Relaxed structures: P63/mmc NbSe2(0001) on P21/c Bi2O3(010)

8 cells of NbSe2(0001) on 2 of Bi2O3(010), with [1-100] along [100]; the film is strained by −0.8% and −2.4% in the plane and +1.1% along its normal. The learned potential PET-MAD placed the film on the substrate, for up to three pairs of terminations. DFT then relaxed up to 6 Å on each side of the interface, with the rest of the substrate held and the rest of the film rigid, and the same atoms of each slab alone.

The interface (40 Bi, 16 Nb, 60 O and 32 Se atoms), relaxed in r2SCAN+rVV10:
148
Lattice="5.8694 0 0 -0.1272 13.7384 0 0 0 44.8" pbc="T T F"
O 0.53 4.808 6.579
Bi 2.363 5.796 6.642
O 3.401 11.677 6.579
Bi 5.234 12.665 6.642
O 3.383 4.24 7.636
O 0.385 11.11 7.636
Bi 3.431 1.818 7.772
Bi 0.433 8.687 7.772
O 1.498 0.028 7.919
O 4.369 6.897 7.919
Bi 5.336 4.848 8.409
O 1.583 6.756 8.388
Bi 2.338 11.717 8.409
O 4.454 13.625 8.388
O 5.311 2.51 8.527
O 2.313 9.379 8.527
Bi 0.515 0.858 9.59
O 2.507 2.023 9.646
Bi 3.387 7.727 9.59
O 5.378 8.892 9.646
O 3.863 5.469 10.598
O 0.864 12.339 10.598
Bi 1.961 4.389 10.693
Bi 4.832 11.258 10.693
Bi 3.814 1.535 11.81
O 0.961 6.01 11.795
Bi 0.816 8.404 11.81
O 3.832 12.88 11.795
O 0.051 3.356 11.923
O 2.922 10.225 11.923
O 2.82 3.513 12.438
O 5.691 10.383 12.438
O 1.91 0.859 12.566
Bi 4.927 5.334 12.551
O 4.781 7.728 12.566
Bi 1.928 12.204 12.551
Bi 0.916 2.506 13.688
Bi 3.787 9.376 13.688
O 4.839 1.423 13.801
O 1.841 8.292 13.801
O 0.405 4.857 14.589
O 3.276 11.726 14.589
Bi 2.351 5.941 14.702
Bi 5.222 12.81 14.702
Bi 3.491 1.9 15.839
O 3.346 4.294 15.824
Bi 0.493 8.769 15.839
O 0.347 11.163 15.824
O 1.384 0.079 15.952
O 4.255 6.948 15.952
O 1.487 6.79 16.466
O 4.358 13.66 16.466
O 5.395 2.576 16.594
Bi 5.249 4.97 16.579
O 2.396 9.445 16.594
Bi 2.251 11.839 16.579
Bi 0.52 0.928 17.717
Bi 3.391 7.798 17.717
O 2.466 2.012 17.83
O 5.337 8.881 17.83
O 3.901 5.447 18.618
O 0.903 12.316 18.618
Bi 1.955 4.363 18.731
Bi 4.827 11.232 18.731
Bi 3.814 1.535 19.868
O 0.961 6.01 19.853
Bi 0.816 8.404 19.868
O 3.832 12.88 19.853
O 0.051 3.356 19.981
O 2.922 10.225 19.981
O 2.82 3.513 20.495
O 5.691 10.383 20.495
O 1.909 0.856 20.611
Bi 4.92 5.328 20.587
O 4.782 7.726 20.61
Bi 1.92 12.196 20.588
Bi 0.9 2.468 21.726
Bi 3.781 9.342 21.729
O 4.871 1.398 21.811
O 1.88 8.273 21.813
O 0.367 4.823 22.771
Bi 2.352 5.974 22.786
O 3.228 11.691 22.768
Bi 5.207 12.848 22.78
O 1.281 0.094 23.945
O 3.393 4.362 23.917
O 4.181 6.959 23.939
O 0.396 11.224 23.905
Bi 3.367 2.022 23.964
Bi 0.419 8.878 23.955
O 4.24 13.721 24.443
O 1.405 6.85 24.455
Bi 5.298 5.034 24.636
Bi 2.289 11.908 24.634
O 5.329 2.634 24.7
O 2.37 9.499 24.707
Bi 0.431 1.038 25.684
Bi 3.359 7.904 25.692
O 2.299 2.027 25.779
O 5.24 8.867 25.777
Se 4.479 2.59 28.561
Se 1.527 4.317 28.595
Se 4.416 6.037 28.557
Se 1.465 7.772 28.627
Se 4.391 9.504 28.585
Se 1.459 11.21 28.631
Se 4.369 12.92 28.603
Se 1.592 0.871 28.701
Nb 3.583 0.921 30.325
Nb 0.544 2.609 30.291
Nb 3.533 4.286 30.26
Nb 0.477 6.025 30.262
Nb 3.495 7.774 30.267
Nb 0.446 9.487 30.285
Nb 3.465 11.187 30.306
Nb 0.415 12.908 30.325
Se 1.539 4.34 31.921
Se 1.487 7.75 31.912
Se 1.565 0.898 31.97
Se 4.484 2.634 32
Se 4.421 6.042 31.951
Se 4.394 9.467 31.995
Se 1.459 11.187 31.951
Se 4.359 12.913 32.011
Se 5.437 0.914 34.991
Se 2.487 2.631 34.991
Se 5.406 4.349 34.991
Se 2.455 6.066 34.991
Se 5.374 7.783 34.991
Se 2.423 9.501 34.991
Se 5.342 11.218 34.991
Se 2.391 12.935 34.991
Nb 3.477 0.92 36.659
Nb 0.526 2.637 36.659
Nb 3.445 4.354 36.659
Nb 0.495 6.072 36.659
Nb 3.413 7.789 36.659
Nb 0.463 9.506 36.659
Nb 3.382 11.223 36.659
Nb 0.431 12.941 36.659
Se 5.44 0.915 38.347
Se 2.489 2.632 38.347
Se 5.408 4.35 38.347
Se 2.457 6.067 38.347
Se 5.376 7.784 38.347
Se 2.425 9.502 38.347
Se 5.344 11.219 38.347
Se 2.394 12.936 38.347

The strained slab of P63/mmc NbSe2(0001) alone (16 Nb and 32 Se atoms), relaxed in r2SCAN+rVV10:
48
Lattice="5.8694 0 0 -0.1272 13.7384 0 0 0 23.04" pbc="T T F"
Se 1.534 0.891 6.661
Se 4.453 2.608 6.661
Se 1.503 4.326 6.661
Se 4.421 6.043 6.661
Se 1.471 7.76 6.661
Se 4.39 9.478 6.661
Se 1.439 11.195 6.661
Se 4.358 12.912 6.661
Nb 3.503 0.887 8.348
Nb 0.552 2.604 8.348
Nb 3.471 4.321 8.348
Nb 0.521 6.039 8.348
Nb 3.439 7.756 8.348
Nb 0.489 9.473 8.348
Nb 3.408 11.191 8.348
Nb 0.457 12.908 8.348
Se 1.537 0.891 10.018
Se 4.456 2.608 10.018
Se 1.505 4.325 10.018
Se 4.424 6.043 10.018
Se 1.473 7.76 10.018
Se 4.392 9.477 10.018
Se 1.442 11.194 10.018
Se 4.361 12.912 10.018
Se 5.419 0.889 12.991
Se 2.468 2.606 12.991
Se 5.387 4.323 12.991
Se 2.436 6.041 12.991
Se 5.355 7.758 12.991
Se 2.404 9.475 12.991
Se 5.323 11.193 12.991
Se 2.373 12.91 12.991
Nb 3.458 0.894 14.659
Nb 0.507 2.611 14.659
Nb 3.426 4.329 14.659
Nb 0.476 6.046 14.659
Nb 3.394 7.763 14.659
Nb 0.444 9.481 14.659
Nb 3.363 11.198 14.659
Nb 0.412 12.915 14.659
Se 5.421 0.89 16.347
Se 2.47 2.607 16.347
Se 5.389 4.324 16.347
Se 2.438 6.042 16.347
Se 5.357 7.759 16.347
Se 2.406 9.476 16.347
Se 5.325 11.194 16.347
Se 2.375 12.911 16.347
